Relaxed structures from a DFT study of these cases:
- the reaction Fe(PMe3)* + PMe3(g) → Fe(PMe3)2* at a top Fe atom (originally bonded to 5 Cl) on FeCl2(10-14)
- the reaction Fe(PMe3)2* + 2 Cl* → Fe vacancy + FeCl2(PMe3)2(g) at a top Fe atom (originally bonded to 5 Cl) on FeCl2(10-14)
- the reaction Fe* + 2 Cl* → Fe vacancy + FeCl2(g) at a top Fe atom (originally bonded to 5 Cl) on FeCl2(10-14)
- the reaction Fe* + 2 Cl* + 2 PMe3(g) → Fe vacancy + FeCl2(PMe3)2(g) at a top Fe atom (originally bonded to 5 Cl) on FeCl2(10-14)
- the etch reaction FeCl2(s) + 2 PMe3(g) → FeCl2(PMe3)2(g) of bulk FeCl2 (C2/m)
- a top Fe atom (originally bonded to 5 Cl) carrying 1 PMe3 on FeCl2(10-14)
- a top Fe atom (originally bonded to 5 Cl) carrying 2 PMe3 on FeCl2(10-14)

They can include metastable forms and reference structures, such as a clean host or a free molecule. Learned potentials proposed many of the starting structures, and made any amorphous part.

A slab (C6Cl48Fe24H18P2, net moment 96 μB), relaxed in r2SCAN+rVV10 with the first 18 atoms held:
98
Lattice="12.7054 0 0 4.7494 11.7843 0 0 0 27.5" pbc="T T F"
Cl 12.694 0.236 6
Cl 2.897 2.197 6.006
Cl 5.807 4.163 6.002
Cl 8.714 6.128 6.001
Cl 11.624 8.093 6
Cl 14.535 10.052 6.007
Cl 7.803 0.85 6.391
Cl 10.709 2.814 6.392
Cl 13.62 4.779 6.391
Cl 3.822 6.742 6.392
Cl 6.731 8.708 6.392
Cl 9.64 10.672 6.392
Fe 10.369 0.434 6.54
Fe 13.275 2.403 6.539
Fe 3.48 4.364 6.538
Fe 6.388 6.33 6.539
Fe 9.296 8.295 6.538
Fe 12.207 10.258 6.539
Fe 7.794 0.946 8.847
Fe 10.732 2.908 8.846
Fe 9.619 10.764 8.849
Cl 10.177 0.476 8.926
Cl 5.421 1.4 8.92
Cl 13.104 2.443 8.922
Cl 8.33 3.371 8.899
Cl 3.287 4.423 8.921
Fe 13.614 4.896 8.859
Cl 11.229 5.332 8.882
Cl 6.187 6.37 8.921
Fe 3.809 6.869 8.868
Cl 14.125 7.316 8.915
Cl 9.104 8.327 8.917
Fe 6.709 8.81 8.897
Cl 4.332 9.264 8.935
Cl 12.016 10.295 8.922
Cl 7.245 11.21 8.939
Cl 10.718 2.971 11.34
Cl 8.721 5.811 11.335
Cl 9.603 10.848 11.342
Cl 7.777 1.005 11.356
Fe 5.379 1.468 11.442
Cl 3.008 1.938 11.356
Fe 8.286 3.399 11.362
Cl 5.852 3.892 11.374
Cl 13.598 4.957 11.357
Fe 11.154 5.342 11.366
Cl 3.791 6.938 11.373
Fe 14.07 7.343 11.41
Cl 11.597 7.739 11.362
Cl 6.731 8.846 11.395
Cl 14.507 9.732 11.447
Cl 4.838 11.643 11.438
Fe 4.306 9.342 11.471
Fe 7.167 11.272 11.488
Fe 3.009 1.863 13.718
Fe 5.806 3.866 13.725
Fe 8.708 5.909 13.706
Fe 11.619 7.89 13.732
Cl 8.274 3.424 13.805
Fe 14.568 9.821 13.846
Cl 5.508 1.473 13.906
Cl 11.084 5.376 13.859
Cl 13.939 7.29 13.905
Cl 4.1 9.249 13.925
Cl 7.455 11.362 13.927
Cl 13.311 2.215 13.993
Cl 6.446 6.082 14.313
Cl 12.289 10.087 14.327
Cl 9.388 8.091 14.396
Cl 3.553 3.983 14.536
Cl 10.247 0.138 15.061
Fe 12.42 0.726 15.457
H 6.876 9.323 15.492
H 10.264 3.512 15.702
H 13.067 4.312 15.878
H 5.44 8.623 16.237
C 6.28 9.295 16.402
H 3.145 0.072 16.756
C 10.338 3.26 16.758
P 5.662 10.952 16.834
C 13.108 3.94 16.901
H 9.56 2.529 16.98
P 11.97 2.527 17.072
H 14.135 3.63 17.1
H 6.892 8.918 17.225
H 10.186 4.16 17.358
C 7.143 11.755 17.54
H 12.827 4.737 17.593
H 2.146 0.965 17.916
H 16.451 10.038 17.977
C 4.653 10.548 18.304
H 7.558 11.153 18.351
H 17.071 11.451 18.838
C 11.921 2.299 18.889
H 5.207 9.891 18.978
H 11.154 1.569 19.152
H 12.883 1.946 19.262
H 11.682 3.247 19.377

A slab (C6Cl48Fe24H18P2, net moment 96 μB), relaxed in r2SCAN+rVV10 with the first 18 atoms held:
98
Lattice="12.7054 0 0 4.7494 11.7843 0 0 0 27.5" pbc="T T F"
Cl 12.694 0.236 6
Cl 2.897 2.197 6.006
Cl 5.807 4.163 6.002
Cl 8.714 6.128 6.001
Cl 11.624 8.093 6
Cl 14.535 10.052 6.007
Cl 7.803 0.85 6.391
Cl 10.709 2.814 6.392
Cl 13.62 4.779 6.391
Cl 3.822 6.742 6.392
Cl 6.731 8.708 6.392
Cl 9.64 10.672 6.392
Fe 10.369 0.434 6.54
Fe 13.275 2.403 6.539
Fe 3.48 4.364 6.538
Fe 6.388 6.33 6.539
Fe 9.296 8.295 6.538
Fe 12.207 10.258 6.539
Fe 7.793 0.948 8.848
Fe 10.73 2.909 8.846
Cl 10.175 0.477 8.926
Cl 5.42 1.4 8.921
Cl 13.103 2.443 8.922
Cl 8.328 3.372 8.895
Cl 3.287 4.423 8.92
Fe 13.614 4.895 8.858
Cl 11.229 5.333 8.88
Cl 6.187 6.371 8.921
Fe 3.808 6.869 8.866
Cl 14.125 7.315 8.913
Cl 9.104 8.329 8.918
Fe 6.709 8.811 8.899
Cl 4.333 9.265 8.934
Cl 12.013 10.297 8.923
Fe 9.616 10.766 8.85
Cl 7.243 11.212 8.942
Cl 10.715 2.974 11.34
Cl 8.722 5.814 11.329
Cl 9.6 10.851 11.349
Cl 7.775 1.011 11.358
Fe 5.375 1.471 11.443
Cl 3.005 1.94 11.357
Fe 8.285 3.404 11.359
Cl 5.849 3.896 11.369
Cl 13.599 4.955 11.355
Fe 11.155 5.347 11.364
Cl 3.792 6.936 11.369
Fe 14.07 7.341 11.408
Cl 11.599 7.743 11.362
Cl 6.732 8.849 11.397
Cl 14.508 9.731 11.44
Fe 4.306 9.34 11.469
Fe 7.166 11.274 11.495
Cl 4.836 11.642 11.455
Fe 3.006 1.879 13.719
Fe 5.803 3.876 13.717
Fe 8.705 5.917 13.702
Fe 11.623 7.895 13.732
Cl 8.267 3.436 13.802
Fe 14.574 9.812 13.835
Cl 5.501 1.482 13.906
Cl 11.082 5.384 13.858
Cl 13.941 7.286 13.9
Cl 4.103 9.23 13.922
Cl 7.445 11.377 13.941
Cl 13.311 2.238 13.996
Cl 6.442 6.095 14.302
Cl 12.303 10.084 14.349
Cl 9.388 8.102 14.382
Cl 3.553 3.999 14.53
Cl 10.264 0.154 14.976
Fe 12.44 0.691 15.417
H 6.951 9.322 15.514
H 10.311 3.505 15.667
H 13.098 4.265 15.951
H 5.491 8.573 16.156
C 6.304 9.259 16.385
C 10.341 3.215 16.716
P 5.626 10.894 16.815
H 3.088 0.063 16.853
H 9.55 2.483 16.88
C 13.11 3.864 16.964
P 11.955 2.458 17.066
H 14.129 3.539 17.179
H 6.875 8.878 17.235
H 10.174 4.094 17.342
C 7.059 11.708 17.604
H 12.82 4.645 17.671
H 16.4 9.886 17.841
H 2.027 0.902 17.996
C 4.553 10.439 18.225
H 7.456 11.093 18.414
H 16.894 11.325 18.739
C 11.841 2.188 18.875
H 5.095 9.807 18.931
H 11.046 1.473 19.092
H 12.78 1.799 19.272
H 11.61 3.13 19.377

A slab (C6Cl48Fe24H18P2, net moment 96 μB), relaxed in r2SCAN+rVV10 with the first 18 atoms held:
98
Lattice="12.7054 0 0 4.7494 11.7843 0 0 0 27.5" pbc="T T F"
Cl 12.694 0.236 6
Cl 2.897 2.197 6.006
Cl 5.807 4.163 6.002
Cl 8.714 6.128 6.001
Cl 11.624 8.093 6
Cl 14.535 10.052 6.007
Cl 7.803 0.85 6.391
Cl 10.709 2.814 6.392
Cl 13.62 4.779 6.391
Cl 3.822 6.742 6.392
Cl 6.731 8.708 6.392
Cl 9.64 10.672 6.392
Fe 10.369 0.434 6.54
Fe 13.275 2.403 6.539
Fe 3.48 4.364 6.538
Fe 6.388 6.33 6.539
Fe 9.296 8.295 6.538
Fe 12.207 10.258 6.539
Cl 4.307 9.283 8.741
Fe 7.783 0.95 8.849
Cl 10.172 0.487 8.925
Cl 5.403 1.408 8.908
Cl 13.096 2.447 8.934
Fe 10.709 2.915 8.857
Cl 8.316 3.368 8.921
Cl 3.289 4.433 8.94
Fe 13.612 4.881 8.862
Cl 11.232 5.333 8.925
Cl 6.169 6.383 8.925
Fe 3.812 6.869 8.851
Cl 14.136 7.313 8.939
Cl 9.098 8.336 8.906
Fe 6.705 8.836 8.878
Cl 12.043 10.295 8.912
Fe 9.651 10.771 8.855
Cl 7.235 11.242 8.935
Fe 4.344 9.397 11.127
Cl 6.71 8.811 11.329
Cl 9.651 10.826 11.294
Cl 7.744 1.031 11.365
Fe 5.336 1.45 11.436
Cl 10.673 2.995 11.36
Fe 8.282 3.431 11.426
Cl 5.901 3.909 11.37
Cl 13.589 5.006 11.39
Fe 11.205 5.398 11.437
Cl 8.813 5.865 11.389
Cl 3.79 7.06 11.432
Fe 14.062 7.427 11.433
Cl 11.649 7.839 11.359
Cl 14.597 9.828 11.4
Fe 7.176 11.263 11.42
Cl 2.999 1.91 11.482
Cl 4.791 11.597 11.489
Fe 5.644 3.891 13.732
Fe 11.358 7.837 13.72
Fe 13.889 10.093 13.652
Fe 8.568 5.807 13.755
Cl 7.46 11.245 13.771
Cl 5.428 1.558 13.945
Cl 13.17 2.202 13.89
Cl 8.288 3.471 13.899
Cl 11.183 5.47 13.923
Cl 13.958 7.674 13.899
H 3.988 9.804 13.943
Fe 2.847 1.862 14.043
H 5.64 9.16 14.08
Cl 3.351 4.164 14.243
Cl 11.669 10.084 14.269
Cl 10.168 0.073 14.436
Cl 6.267 6.021 14.394
Cl 9.079 7.948 14.434
C 4.693 9.295 14.602
H 4.3 8.317 14.887
Fe 0.717 0.86 15.716
H 10.476 3.01 15.688
H 13.037 4.325 16.142
P 4.972 10.337 16.075
H 7.273 9.637 16.258
Cl 2.826 1.352 16.486
C 10.5 2.699 16.733
H 9.878 1.809 16.824
H 15.361 10.312 16.751
C 6.384 9.506 16.875
H 6.183 8.439 16.992
P 12.217 2.32 17.186
C 13.015 3.958 17.169
C 16.283 9.907 17.168
H 16.193 8.823 17.271
H 10.1 3.501 17.359
H 14.044 3.864 17.515
H 12.474 4.668 17.799
H 6.572 9.954 17.852
H 16.448 10.347 18.152
C 12.129 1.923 18.965
H 11.532 1.022 19.109
H 13.135 1.739 19.344
H 11.678 2.742 19.528

A slab (C6Cl48Fe24H18P2, net moment 92 μB), relaxed in r2SCAN+rVV10 with the first 18 atoms held:
98
Lattice="12.7054 0 0 4.7494 11.7843 0 0 0 27.5" pbc="T T F"
Cl 12.694 0.236 6
Cl 2.897 2.197 6.006
Cl 5.807 4.163 6.002
Cl 8.714 6.128 6.001
Cl 11.624 8.093 6
Cl 14.535 10.052 6.007
Cl 7.803 0.85 6.391
Cl 10.709 2.814 6.392
Cl 13.62 4.779 6.391
Cl 3.822 6.742 6.392
Cl 6.731 8.708 6.392
Cl 9.64 10.672 6.392
Fe 10.369 0.434 6.54
Fe 13.275 2.403 6.539
Fe 3.48 4.364 6.538
Fe 6.388 6.33 6.539
Fe 9.296 8.295 6.538
Fe 12.207 10.258 6.539
Cl 4.306 9.254 8.69
Cl 10.131 0.507 8.92
Fe 7.749 0.986 8.875
Cl 5.374 1.417 8.919
Cl 13.076 2.475 8.919
Fe 10.688 2.943 8.857
Cl 8.294 3.4 8.89
Cl 3.279 4.427 8.932
Fe 13.601 4.906 8.872
Cl 11.227 5.368 8.911
Cl 6.182 6.375 8.921
Fe 3.813 6.853 8.858
Cl 9.104 8.348 8.916
Fe 6.699 8.825 8.868
Cl 12.007 10.317 8.936
Fe 9.631 10.776 8.862
Cl 7.252 11.239 8.898
Cl 14.151 7.325 8.957
Fe 4.381 9.385 11.069
Cl 4.717 11.635 11.124
Cl 10.675 3.008 11.339
Cl 6.712 8.832 11.33
Cl 7.735 1.035 11.378
Fe 5.264 1.444 11.439
Fe 8.233 3.399 11.37
Cl 5.773 3.828 11.364
Cl 13.609 4.975 11.383
Fe 11.164 5.375 11.411
Cl 8.708 5.803 11.357
Cl 3.853 7.038 11.403
Cl 11.654 7.776 11.389
Cl 9.54 10.879 11.387
Fe 7.047 11.283 11.389
Cl 2.825 1.943 11.461
Fe 14.11 7.342 11.475
Cl 14.63 9.739 11.485
Fe 5.78 4.061 13.746
Fe 8.795 5.998 13.728
Cl 11.017 0.511 13.848
Fe 11.809 8.039 13.751
Fe 14.769 10.166 13.833
Cl 6.828 11.357 13.752
Cl 5.188 1.506 13.947
Fe 2.827 2.001 13.857
Cl 8.117 3.46 13.856
Cl 11.083 5.36 13.885
Cl 14.026 7.343 13.936
Cl 3.556 4.326 14.232
Cl 6.57 6.278 14.332
Cl 9.569 8.225 14.278
Cl 12.518 10.269 14.379
Cl 3.903 9.517 15.106
Cl 1.021 2.18 15.288
Fe 4.745 11.753 15.445
H 9.48 1.823 15.709
H 8.032 9.978 15.714
H 6.697 8.832 15.807
H 10.838 2.934 15.861
C 10.234 2.199 16.395
C 7.264 9.574 16.368
H 14.172 11.104 16.81
H 3.279 0.633 16.917
P 6.166 10.908 16.938
P 11.285 0.828 16.966
H 7.738 9.095 17.228
H 9.75 2.673 17.253
C 14.804 11.444 17.632
C 2.613 0.27 17.701
H 4.799 9.222 17.967
H 2.116 1.132 18.142
H 12.626 2.458 18.108
H 15.285 10.571 18.071
H 9.427 0.151 18.378
C 12.02 1.617 18.446
C 5.391 10.051 18.359
H 7.955 11.538 18.459
H 4.738 10.697 18.941
H 12.653 0.943 19.017
H 6.168 9.65 19.014
H 11.226 1.992 19.095

A slab (C6Cl48Fe24H18P2, net moment 96 μB), relaxed in r2SCAN+rVV10 with the first 18 atoms held:
98
Lattice="12.7054 0 0 4.7494 11.7843 0 0 0 27.5" pbc="T T F"
Cl 12.694 0.236 6
Cl 2.897 2.197 6.006
Cl 5.807 4.163 6.002
Cl 8.714 6.128 6.001
Cl 11.624 8.093 6
Cl 14.535 10.052 6.007
Cl 7.803 0.85 6.391
Cl 10.709 2.814 6.392
Cl 13.62 4.779 6.391
Cl 3.822 6.742 6.392
Cl 6.731 8.708 6.392
Cl 9.64 10.672 6.392
Fe 10.369 0.434 6.54
Fe 13.275 2.403 6.539
Fe 3.48 4.364 6.538
Fe 6.388 6.33 6.539
Fe 9.296 8.295 6.538
Fe 12.207 10.258 6.539
Fe 7.811 0.94 8.843
Fe 10.709 2.907 8.845
Fe 13.631 4.893 8.85
Fe 9.621 10.766 8.85
Cl 10.193 0.468 8.924
Cl 5.418 1.405 8.911
Cl 13.087 2.449 8.927
Cl 8.326 3.361 8.909
Cl 3.299 4.418 8.92
Cl 11.232 5.332 8.899
Cl 6.191 6.369 8.922
Fe 3.813 6.87 8.871
Cl 14.132 7.313 8.911
Cl 9.106 8.329 8.915
Fe 6.709 8.81 8.896
Cl 4.334 9.264 8.93
Cl 12.013 10.297 8.921
Cl 7.249 11.211 8.934
Cl 7.788 1.026 11.342
Cl 3.006 1.937 11.337
Cl 13.621 4.958 11.35
Cl 8.758 5.861 11.344
Cl 11.623 7.773 11.346
Cl 9.605 10.842 11.346
Fe 5.383 1.45 11.4
Cl 10.661 2.97 11.363
Fe 8.28 3.443 11.414
Cl 5.899 3.907 11.397
Fe 11.192 5.366 11.37
Cl 3.795 6.942 11.374
Fe 14.068 7.351 11.414
Cl 6.734 8.851 11.394
Cl 4.843 11.644 11.422
Fe 4.309 9.347 11.465
Cl 14.514 9.737 11.46
Fe 7.173 11.279 11.484
Fe 2.939 1.855 13.693
Fe 8.661 5.837 13.681
Fe 11.617 7.839 13.718
Fe 5.779 3.903 13.779
Cl 11.135 5.359 13.815
Cl 5.489 1.514 13.872
Cl 8.281 3.45 13.893
Cl 13.959 7.282 13.914
Cl 4.108 9.271 13.92
Fe 14.556 9.797 13.865
Cl 7.46 11.355 13.929
Cl 13.243 2.156 13.968
Cl 9.345 8.021 14.317
Cl 12.268 10.046 14.328
Cl 6.382 6.054 14.411
Cl 3.473 3.981 14.485
Cl 10.242 0.06 15.175
Fe 12.44 0.64 15.465
H 6.903 9.255 15.458
H 10.398 3.515 15.695
H 13.194 4.221 15.901
H 5.477 8.541 16.207
C 6.316 9.214 16.373
C 10.445 3.241 16.748
P 5.696 10.864 16.832
H 7.926 11.775 16.762
H 9.642 2.531 16.944
C 13.227 3.835 16.919
P 12.049 2.454 17.073
H 1.541 3.495 17.111
H 6.938 8.829 17.185
H 10.314 4.135 17.362
C 7.177 11.66 17.546
H 12.971 4.631 17.622
H 2.179 0.863 17.937
H 16.488 9.931 17.966
C 4.689 10.44 18.298
H 7.597 11.047 18.347
H 17.105 11.336 18.843
C 11.976 2.21 18.887
H 5.245 9.777 18.964
H 11.193 1.492 19.133
H 12.928 1.836 19.266
H 11.75 3.158 19.38

A slab (C6Cl48Fe24H18P2, net moment 96 μB), relaxed in r2SCAN+rVV10 with the first 18 atoms held:
98
Lattice="12.7054 0 0 4.7494 11.7843 0 0 0 27.5" pbc="T T F"
Cl 12.694 0.236 6
Cl 2.897 2.197 6.006
Cl 5.807 4.163 6.002
Cl 8.714 6.128 6.001
Cl 11.624 8.093 6
Cl 14.535 10.052 6.007
Cl 7.803 0.85 6.391
Cl 10.709 2.814 6.392
Cl 13.62 4.779 6.391
Cl 3.822 6.742 6.392
Cl 6.731 8.708 6.392
Cl 9.64 10.672 6.392
Fe 10.369 0.434 6.54
Fe 13.275 2.403 6.539
Fe 3.48 4.364 6.538
Fe 6.388 6.33 6.539
Fe 9.296 8.295 6.538
Fe 12.207 10.258 6.539
Fe 10.697 2.933 8.83
Cl 10.17 0.489 8.927
Fe 7.782 0.967 8.861
Cl 13.083 2.453 8.928
Cl 8.3 3.384 8.856
Cl 3.269 4.402 8.927
Fe 13.604 4.896 8.863
Cl 11.226 5.361 8.864
Cl 6.183 6.363 8.909
Fe 3.81 6.853 8.872
Cl 14.14 7.321 8.949
Cl 9.129 8.337 8.907
Fe 6.72 8.817 8.86
Cl 4.316 9.259 8.91
Cl 12.024 10.314 8.929
Fe 9.628 10.77 8.863
Cl 7.26 11.229 8.939
Cl 5.392 1.405 8.972
Cl 10.661 3.041 11.306
Fe 8.211 3.426 11.33
Fe 11.132 5.426 11.345
Cl 8.675 5.815 11.292
Cl 6.772 8.793 11.305
Cl 7.823 1.041 11.361
Cl 5.778 3.816 11.354
Cl 13.57 4.947 11.374
Cl 3.826 6.882 11.37
Fe 14.112 7.3 11.444
Cl 11.645 7.777 11.352
Fe 4.354 9.286 11.397
Cl 9.63 10.816 11.379
Cl 4.834 11.609 11.429
Fe 5.373 1.422 11.495
Fe 7.188 11.214 11.456
Cl 14.601 9.664 11.701
Cl 2.933 1.835 11.764
H 10.581 0.285 13.029
H 13.162 2.068 13.018
H 9.938 1.775 13.726
Fe 5.781 3.934 13.741
Fe 8.629 6.054 13.664
Fe 11.608 7.974 13.731
H 12.049 3.219 13.764
Cl 8.167 3.552 13.849
Cl 10.975 5.48 13.844
Cl 4.375 9.091 13.869
Cl 7.327 11.079 13.905
C 10.396 0.817 13.963
Cl 5.548 1.429 13.952
C 12.765 2.426 13.968
Cl 13.913 7.182 13.973
Fe 3.19 1.752 14.241
Cl 12.315 10.126 14.231
Cl 3.575 4.166 14.276
Cl 6.414 6.231 14.25
Cl 9.352 8.234 14.261
Fe 14.614 9.484 14.252
H 9.699 0.261 14.593
H 13.562 2.844 14.586
P 11.947 1.08 14.866
Fe 5.296 10.899 15.112
H 10.809 2.756 16.174
Cl 2.455 1.53 16.357
C 11.408 1.873 16.41
Cl 15.148 10.054 16.367
H 5.799 7.585 16.616
H 8.211 9.227 16.599
H 10.808 1.17 16.988
H 12.284 2.172 16.986
P 5.977 9.922 17.166
H 8.197 10.832 17.34
H 4.324 8.185 17.384
C 5.413 8.214 17.418
C 7.775 9.829 17.397
H 5.765 7.834 18.379
H 8.013 9.379 18.363
H 1.013 0.061 18.596
C 5.378 10.825 18.626
H 16.993 10.852 18.61
H 5.716 10.337 19.542

A molecule (C6Cl2FeH18P2, net moment 4 μB), relaxed in r2SCAN+rVV10:
29
C6Cl2FeH18P2
Fe -0.183 0.087 1.568
Cl 1.637 -0.41 2.707
Cl -2.217 0.686 2.173
P 0.54 1.831 0.15
C -0.719 2.531 -0.966
C 1.107 3.288 1.088
C 1.957 1.497 -0.949
H -1.586 2.822 -0.374
H -1.038 1.774 -1.682
H -0.336 3.399 -1.507
H 1.447 4.089 0.429
H 0.286 3.652 1.708
H 1.921 2.987 1.748
H 2.782 1.108 -0.351
H 2.282 2.398 -1.473
H 1.68 0.739 -1.683
P -0.58 -1.811 0.222
C -1.391 -3.154 1.152
C -1.683 -1.609 -1.216
C 0.892 -2.631 -0.472
H -2.332 -2.781 1.559
H -0.753 -3.443 1.987
H -1.584 -4.026 0.523
H -1.901 -2.565 -1.696
H -1.217 -0.943 -1.944
H -2.615 -1.151 -0.882
H 0.628 -3.553 -0.995
H 1.583 -2.854 0.34
H 1.395 -1.956 -1.166

A molecule (C6Cl2FeH18P2, net moment 2 μB), relaxed in r2SCAN+rVV10:
29
C6Cl2FeH18P2
Fe -0.009 -0.009 -0.012
Cl 0.559 -1.858 1.053
Cl -0.561 1.857 -1.056
P 1.87 -0.045 -1.285
C 2.941 1.407 -1.03
C 3.024 -1.44 -1.099
C 1.56 -0.01 -3.08
H 3.292 1.422 0.002
H 2.357 2.309 -1.212
H 3.802 1.381 -1.701
H 3.881 -1.322 -1.765
H 3.362 -1.496 -0.065
H 2.505 -2.371 -1.325
H 1.013 -0.907 -3.374
H 2.499 0.034 -3.635
H 0.949 0.861 -3.313
P -1.88 0.035 1.27
C -2.899 -1.472 1.15
C -1.534 0.148 3.056
C -3.09 1.367 1.004
H -2.28 -2.333 1.394
H -3.751 -1.419 1.831
H -3.265 -1.584 0.129
H -1.023 1.088 3.267
H -0.88 -0.675 3.339
H -2.458 0.106 3.637
H -3.935 1.262 1.689
H -2.607 2.331 1.155
H -3.443 1.335 -0.026

A molecule (C6Cl2FeH18P2, net moment 4 μB), relaxed in r2SCAN+rVV10:
29
C6Cl2FeH18P2
Fe -0.198 -0.992 -1.15
Cl 0.746 -0.347 -3.037
Cl -1.369 -2.773 -0.579
P -1.653 0.796 -0.632
C -2.478 0.749 0.993
C -0.972 2.484 -0.727
C -3.06 0.87 -1.79
H -1.737 0.868 1.784
H -2.953 -0.225 1.116
H -3.229 1.536 1.085
H -1.751 3.239 -0.604
H -0.49 2.613 -1.696
H -0.217 2.619 0.048
H -3.738 1.693 -1.555
H -3.604 -0.074 -1.745
H -2.677 0.992 -2.804
P 1.609 -1.02 0.373
C 2.758 -2.391 0.022
C 1.214 -1.272 2.135
C 2.712 0.432 0.377
H 2.213 -3.334 0.086
H 3.597 -2.408 0.721
H 3.134 -2.285 -0.996
H 0.583 -2.156 2.229
H 2.118 -1.404 2.734
H 0.656 -0.415 2.512
H 3.031 0.631 -0.647
H 2.168 1.304 0.739
H 3.588 0.269 1.007
